Relaxed structures from a DFT study of one Rh atom on free-standing pristine monolayer 1H-MoS2, at 6% biaxial tension

They can include metastable forms and reference structures, such as a clean host or a free molecule. Learned potentials proposed many of the starting structures, and made any amorphous part.

A slab (27 Mo, 1 Rh and 54 S atoms, net moment 3 μB), relaxed in r2SCAN+rVV10:
82
Lattice="15.1323 8.7367 0 -15.1323 8.7367 0 0 0 17" pbc="T T F"
S -6.72 3.882 6.446
S -3.365 3.902 6.445
S -0.001 3.902 6.445
S 3.355 3.882 6.446
S 6.713 3.876 6.444
S -11.754 6.786 6.446
S -8.401 6.79 6.443
S -5.044 6.803 6.443
S -1.683 6.809 6.444
S 1.679 6.803 6.443
S 5.036 6.79 6.443
S 8.389 6.786 6.446
S -10.093 9.702 6.447
S -6.734 9.704 6.444
S -3.366 9.714 6.447
S 0.001 9.714 6.447
S 3.369 9.704 6.443
S 6.728 9.702 6.446
S -5.061 12.61 6.446
S 1.696 12.61 6.446
S 5.055 12.613 6.444
S -1.683 0.981 6.475
S 1.682 0.971 6.455
S 11.76 6.79 6.476
S 10.086 9.708 6.455
S -1.682 12.618 6.456
S 0.008 15.527 6.476
Mo 3.36 1.941 7.95
Mo 8.39 4.845 7.948
Mo -8.399 4.85 7.945
Mo -5.043 4.866 7.946
Mo -1.683 4.872 7.947
Mo 1.678 4.866 7.946
Mo 5.034 4.85 7.945
Mo -10.079 7.758 7.946
Mo -6.727 7.766 7.945
Mo -3.365 7.775 7.946
Mo 0 7.775 7.945
Mo 3.361 7.766 7.944
Mo 6.714 7.757 7.946
Mo 13.45 7.766 7.948
Mo -8.415 10.672 7.946
Mo -5.057 10.674 7.946
Mo 1.692 10.674 7.946
Mo 5.05 10.672 7.945
Mo 8.407 10.677 7.95
Mo 3.377 13.581 7.948
Mo -3.376 1.973 7.951
Mo 0.011 1.973 7.951
Mo -13.418 7.76 7.952
Mo 10.053 7.76 7.952
Mo -1.682 10.68 7.951
Mo -3.386 13.564 7.952
Mo 0.021 13.564 7.952
S 1.684 0.973 9.446
S -6.721 3.886 9.446
S -3.365 3.91 9.45
S 0 3.91 9.45
S 3.356 3.886 9.447
S 6.71 3.875 9.447
S -8.4 6.79 9.447
S -5.045 6.804 9.447
S -1.683 6.811 9.447
S 1.68 6.804 9.447
S 5.035 6.79 9.447
S -10.09 9.701 9.447
S -6.735 9.703 9.447
S -3.369 9.711 9.447
S 0.004 9.711 9.447
S 3.37 9.702 9.447
S 6.725 9.701 9.446
S 10.083 9.71 9.446
S -1.682 12.615 9.447
S 5.057 12.612 9.446
S -1.683 1.025 9.493
S -11.747 6.783 9.45
S 8.382 6.783 9.45
S 11.721 6.768 9.493
S -5.068 12.605 9.45
S 1.703 12.605 9.45
S 0.046 15.505 9.493
Rh 13.45 7.767 10.557

A slab (27 Mo, 1 Rh and 54 S atoms, net moment 3 μB), relaxed in r2SCAN+rVV10:
82
Lattice="15.1323 8.7367 0 -15.1323 8.7367 0 0 0 17" pbc="T T F"
S -6.724 3.881 6.785
S -3.361 3.894 6.812
S -0.001 3.917 6.839
S 3.358 3.895 6.812
S 6.722 3.881 6.785
S -11.741 6.778 6.839
S -8.4 6.791 6.793
S -5.044 6.799 6.778
S -1.684 6.804 6.792
S 1.681 6.804 6.792
S 5.042 6.799 6.778
S 8.398 6.792 6.793
S 11.739 6.778 6.839
S -10.081 9.699 6.812
S -6.724 9.704 6.778
S -3.368 9.706 6.778
S -0.001 9.71 6.784
S 3.366 9.707 6.778
S 6.722 9.704 6.778
S 10.079 9.699 6.812
S -5.053 12.614 6.792
S -1.695 12.617 6.812
S 1.692 12.617 6.812
S 5.051 12.614 6.793
S -1.668 0.963 6.988
S 1.665 0.963 6.988
S -0.002 15.549 6.987
Mo -3.422 1.975 8.329
Mo 3.42 1.975 8.329
Mo -8.394 4.846 8.289
Mo 8.392 4.846 8.288
Mo -5.054 4.872 8.291
Mo -1.687 4.893 8.321
Mo 1.685 4.894 8.321
Mo 5.051 4.872 8.291
Mo -10.052 7.75 8.321
Mo -6.716 7.766 8.283
Mo -3.369 7.774 8.283
Mo -0.001 7.782 8.288
Mo 3.367 7.774 8.283
Mo 6.714 7.766 8.283
Mo 10.05 7.75 8.321
Mo -8.388 10.676 8.291
Mo -5.05 10.669 8.283
Mo -1.694 10.661 8.29
Mo 1.692 10.662 8.29
Mo 5.048 10.669 8.283
Mo 8.386 10.676 8.291
Mo -0.001 13.523 8.329
Mo -3.396 13.566 8.321
Mo 3.394 13.566 8.321
Mo -0.002 2.098 8.468
Mo -13.317 7.687 8.466
Mo 13.315 7.688 8.466
S -6.726 3.883 9.79
S -3.4 3.936 9.811
S 3.398 3.936 9.811
S 6.724 3.883 9.79
S -8.367 6.781 9.798
S -5.046 6.808 9.788
S -1.69 6.838 9.798
S 1.688 6.838 9.797
S 5.045 6.808 9.788
S 8.365 6.781 9.798
S -10.025 9.712 9.811
S -6.715 9.702 9.788
S -3.374 9.699 9.788
S -0.001 9.707 9.79
S 3.372 9.7 9.788
S 6.712 9.702 9.788
S 10.023 9.712 9.811
S -5.078 12.591 9.797
S -1.71 12.561 9.811
S 1.708 12.561 9.811
S 5.076 12.591 9.798
S -0.001 4.021 9.878
S -11.652 6.726 9.878
S 11.65 6.726 9.877
S -1.9 1.098 9.985
S 1.898 1.097 9.985
S -0.001 15.28 9.983
Rh -0.001 0 10.222

A slab (27 Mo, 1 Rh and 54 S atoms, net moment 3 μB), relaxed in r2SCAN+rVV10:
82
Lattice="15.1323 8.7367 0 -15.1323 8.7367 0 0 0 17" pbc="T T F"
S -11.733 6.773 6.447
S -8.376 6.777 6.446
S -5.018 6.782 6.448
S -1.662 6.803 6.447
S 1.702 6.803 6.447
S 5.057 6.782 6.448
S 8.414 6.776 6.446
S -10.052 9.686 6.447
S -6.699 9.691 6.445
S -3.342 9.704 6.445
S 0.02 9.709 6.446
S 3.381 9.704 6.445
S 6.738 9.691 6.445
S 10.09 9.686 6.447
S -8.392 12.603 6.448
S -5.032 12.604 6.445
S -1.664 12.614 6.448
S 1.703 12.614 6.448
S 5.071 12.605 6.445
S 8.43 12.603 6.448
S -3.36 15.51 6.447
S -3.345 3.872 6.456
S 0.019 3.882 6.475
S 3.383 3.872 6.457
S -13.422 9.69 6.475
S 13.461 9.69 6.475
S 0.02 15.518 6.456
Mo 0.019 1.93 7.946
Mo -10.053 7.745 7.949
Mo 10.092 7.745 7.949
Mo -6.697 7.751 7.947
Mo -3.341 7.767 7.947
Mo 0.02 7.772 7.949
Mo 3.38 7.767 7.947
Mo 6.736 7.751 7.947
Mo -8.377 10.658 7.947
Mo -5.025 10.666 7.947
Mo -1.663 10.675 7.947
Mo 1.702 10.675 7.947
Mo 5.063 10.666 7.947
Mo 8.416 10.658 7.947
Mo -6.713 13.573 7.947
Mo -3.355 13.574 7.947
Mo 3.394 13.574 7.947
Mo 6.752 13.573 7.947
Mo -5.023 4.841 7.951
Mo 5.062 4.841 7.952
Mo -1.674 4.874 7.952
Mo 1.712 4.873 7.953
Mo -11.717 10.66 7.952
Mo 11.755 10.66 7.952
Mo 0.019 13.58 7.951
Mo -1.684 16.465 7.952
Mo 1.723 16.465 7.952
S -3.346 3.873 9.447
S 3.385 3.873 9.447
S -8.373 6.775 9.448
S -5.019 6.786 9.448
S 5.057 6.786 9.449
S 8.412 6.775 9.449
S -6.698 9.691 9.449
S -3.343 9.705 9.449
S 0.02 9.712 9.448
S 3.382 9.705 9.449
S 6.737 9.691 9.449
S -8.388 12.601 9.449
S -5.032 12.603 9.449
S -1.667 12.612 9.448
S 1.706 12.612 9.448
S 5.072 12.603 9.449
S 8.427 12.602 9.448
S 0.02 15.516 9.447
S 0.019 3.925 9.493
S -11.728 6.77 9.451
S -1.663 6.81 9.451
S 1.702 6.81 9.451
S -13.385 9.669 9.493
S -10.045 9.683 9.451
S 10.084 9.683 9.451
S 13.423 9.668 9.493
S -3.366 15.506 9.451
Rh 0.017 1.928 10.555

A slab (27 Mo, 1 Rh and 54 S atoms, net moment 3 μB), relaxed in r2SCAN+rVV10:
82
Lattice="15.1323 8.7367 0 -15.1323 8.7367 0 0 0 17" pbc="T T F"
S -11.557 6.672 6.754
S -6.687 3.86 6.898
S -3.34 3.853 6.944
S 3.364 3.926 6.926
S 6.717 3.881 6.887
S -8.34 6.772 6.873
S -5.027 6.769 6.887
S -1.685 6.813 6.894
S 1.682 6.832 6.89
S 5.045 6.822 6.875
S 8.389 6.788 6.894
S -10.092 9.737 6.918
S -6.732 9.692 6.882
S -3.386 9.692 6.875
S -0.003 9.715 6.887
S 3.372 9.72 6.882
S 6.756 9.704 6.887
S 10.126 9.702 6.944
S -5.076 12.6 6.89
S -1.719 12.596 6.926
S 1.653 12.607 6.918
S 5.097 12.572 6.873
S 0 3.933 6.958
S 11.726 6.769 6.958
S -1.628 0.939 7.113
S 1.709 1.05 7.058
S -0.056 15.467 7.058
Mo -13.256 7.652 8.23
Mo -8.368 4.831 8.383
Mo -5.029 4.847 8.412
Mo 8.381 4.839 8.392
Mo -1.688 4.91 8.426
Mo 1.684 4.939 8.424
Mo 5.06 4.902 8.389
Mo -10.014 7.74 8.363
Mo -6.698 7.749 8.384
Mo 10.036 7.742 8.426
Mo -3.372 7.768 8.387
Mo -0.001 7.795 8.392
Mo 3.37 7.794 8.384
Mo 6.718 7.772 8.387
Mo -1.716 10.639 8.389
Mo -8.399 10.673 8.394
Mo -5.066 10.657 8.384
Mo 1.689 10.673 8.394
Mo 5.072 10.662 8.384
Mo 8.42 10.668 8.412
Mo -3.436 13.545 8.424
Mo 3.422 13.537 8.363
Mo -3.358 1.938 8.483
Mo 3.415 2.04 8.484
Mo -0.06 13.495 8.484
Mo 0.021 2.143 8.608
Mo -1.846 16.383 8.608
S -11.678 6.742 9.806
Rh -14.545 8.397 9.843
S -6.713 3.875 9.906
S -3.366 3.913 9.94
S 6.718 3.883 9.893
S 3.418 4.019 9.922
S -8.362 6.775 9.881
S -5.035 6.792 9.899
S 5.048 6.831 9.891
S 8.35 6.775 9.904
S -1.693 6.854 9.904
S 1.692 6.87 9.906
S -10.047 9.692 9.903
S -6.725 9.688 9.89
S -3.393 9.686 9.891
S -0.004 9.713 9.893
S 3.379 9.716 9.89
S 6.732 9.7 9.899
S 10.06 9.695 9.94
S -1.772 12.502 9.922
S -5.104 12.573 9.905
S 1.715 12.591 9.903
S 5.084 12.59 9.88
S -0.024 4.104 9.988
S 11.566 6.704 9.988
S -1.72 0.992 10.058
S 1.753 1.576 10.246
S -0.489 15.167 10.246

A slab (27 Mo, 1 Rh and 54 S atoms, net moment 3 μB), relaxed in r2SCAN+rVV10:
82
Lattice="15.1323 8.7367 0 -15.1323 8.7367 0 0 0 17" pbc="T T F"
S 3.305 4.051 6.94
S -8.099 6.621 6.93
S 1.615 1.133 6.988
S -3.344 3.884 6.996
S -0.054 3.989 6.98
S -11.378 6.682 6.97
S 8.291 6.729 6.988
S 11.533 6.713 6.965
S -4.942 6.771 6.991
S 4.991 6.818 6.995
S -1.669 6.855 6.989
S 1.643 6.879 6.992
S 10.053 9.645 6.998
S -6.756 9.675 7.001
S -3.391 9.717 6.996
S 3.344 9.744 7
S 6.727 9.655 6.991
S 13.345 9.721 7.018
S -0.012 9.778 7
S 5.164 12.532 6.998
S 8.512 12.519 6.988
S -8.489 12.557 7.002
S -5.15 12.568 6.992
S -1.788 12.607 6.998
S 1.674 12.714 7.029
S -0.335 15.504 7.012
S -10.211 9.593 7.052
Mo -0.099 2.106 8.5
Mo 3.288 2.253 8.5
Mo -4.984 4.822 8.5
Mo 8.307 4.798 8.5
Mo -1.691 4.923 8.5
Mo 4.983 4.883 8.5
Mo 1.634 4.953 8.5
Mo -9.634 7.484 8.5
Mo -6.6 7.707 8.5
Mo 6.671 7.736 8.5
Mo 9.947 7.69 8.5
Mo 13.106 7.688 8.5
Mo -3.328 7.785 8.5
Mo -0.016 7.839 8.5
Mo 3.324 7.81 8.5
Mo -12.009 8.415 8.5
Mo -8.454 10.62 8.5
Mo -5.095 10.65 8.5
Mo 5.079 10.629 8.5
Mo 8.419 10.606 8.5
Mo -1.73 10.694 8.5
Mo 1.673 10.74 8.5
Mo 11.714 10.675 8.5
Mo -3.508 13.547 8.5
Mo 3.533 13.519 8.5
Mo 6.896 13.481 8.5
Mo -0.149 13.588 8.5
Rh 0.684 16.92 8.5
S -10.211 9.593 9.948
S 1.616 1.133 10.012
S -3.344 3.884 10.004
S -0.054 3.989 10.019
S -11.377 6.683 10.029
S 8.291 6.729 10.012
S 11.534 6.713 10.035
S -4.941 6.771 10.01
S 4.991 6.818 10.005
S -1.669 6.855 10.011
S 1.643 6.879 10.008
S 10.053 9.645 10.003
S -6.756 9.675 9.999
S -3.391 9.717 10.005
S 3.344 9.744 10
S 6.727 9.655 10.009
S 13.345 9.721 9.982
S -0.012 9.778 10
S 5.164 12.532 10.002
S 8.512 12.519 10.012
S -8.489 12.557 9.999
S -5.15 12.568 10.008
S -1.788 12.607 10.002
S 1.674 12.714 9.971
S -0.335 15.504 9.988
S 3.305 4.051 10.06
S -8.098 6.621 10.07

A slab (27 Mo and 54 S atoms), relaxed in r2SCAN+rVV10:
81
Lattice="15.1323 8.7367 0 -15.1323 8.7367 0 0 0 17" pbc="T T F"
S 3.332 4.13 6.936
S -8.209 6.645 6.937
S 1.711 1.216 6.986
S -3.331 3.853 6.998
S -0.021 3.996 6.998
S -11.542 6.7 6.986
S 8.349 6.747 6.994
S 11.637 6.719 6.995
S -5 6.752 6.996
S -1.694 6.837 6.993
S 1.648 6.912 6.99
S 5.028 6.855 6.996
S -6.804 9.672 7.003
S -3.433 9.683 6.994
S 6.754 9.676 6.993
S 10.113 9.655 6.997
S 13.482 9.654 7.024
S -0.033 9.757 6.997
S 3.351 9.751 6.998
S -1.814 12.545 6.996
S 5.131 12.547 6.998
S 8.491 12.533 6.99
S -8.477 12.57 7.003
S -5.143 12.563 6.991
S 1.65 12.676 7.025
S -0.293 15.365 6.957
S -10.282 9.595 7.055
Mo -0.018 2.078 8.5
Mo 3.289 2.337 8.5
Mo -4.997 4.803 8.5
Mo -1.695 4.905 8.5
Mo 5.013 4.926 8.5
Mo 1.662 5.004 8.5
Mo -9.782 7.505 8.5
Mo -6.678 7.704 8.5
Mo 10.017 7.712 8.5
Mo -3.372 7.76 8.5
Mo -0.03 7.834 8.5
Mo 3.341 7.833 8.5
Mo 6.714 7.761 8.5
Mo -12.147 8.52 8.5
Mo -8.497 10.627 8.5
Mo -5.125 10.637 8.5
Mo -1.764 10.645 8.5
Mo 5.081 10.642 8.5
Mo 8.45 10.619 8.5
Mo 11.793 10.638 8.5
Mo 1.658 10.72 8.5
Mo -6.803 13.542 8.5
Mo -3.486 13.521 8.5
Mo 3.471 13.509 8.5
Mo 6.845 13.499 8.5
Mo -0.172 13.553 8.5
Mo -1.804 16.375 8.5
S -10.282 9.595 9.945
S 1.712 1.216 10.013
S -3.331 3.853 10.002
S -0.021 3.996 10.002
S -11.542 6.701 10.014
S 8.349 6.747 10.006
S 11.637 6.719 10.005
S -5 6.752 10.005
S -1.694 6.837 10.007
S 1.648 6.912 10.01
S 5.028 6.855 10.005
S -6.804 9.672 9.997
S -3.433 9.683 10.006
S 6.754 9.677 10.007
S 10.113 9.655 10.003
S 13.483 9.654 9.976
S -0.033 9.757 10.003
S 3.351 9.751 10.002
S -1.814 12.546 10.004
S 5.131 12.547 10.002
S 8.491 12.533 10.01
S -8.477 12.57 9.997
S -5.143 12.563 10.01
S 1.65 12.676 9.976
S -0.292 15.366 10.043
S 3.332 4.129 10.064
S -8.209 6.645 10.063
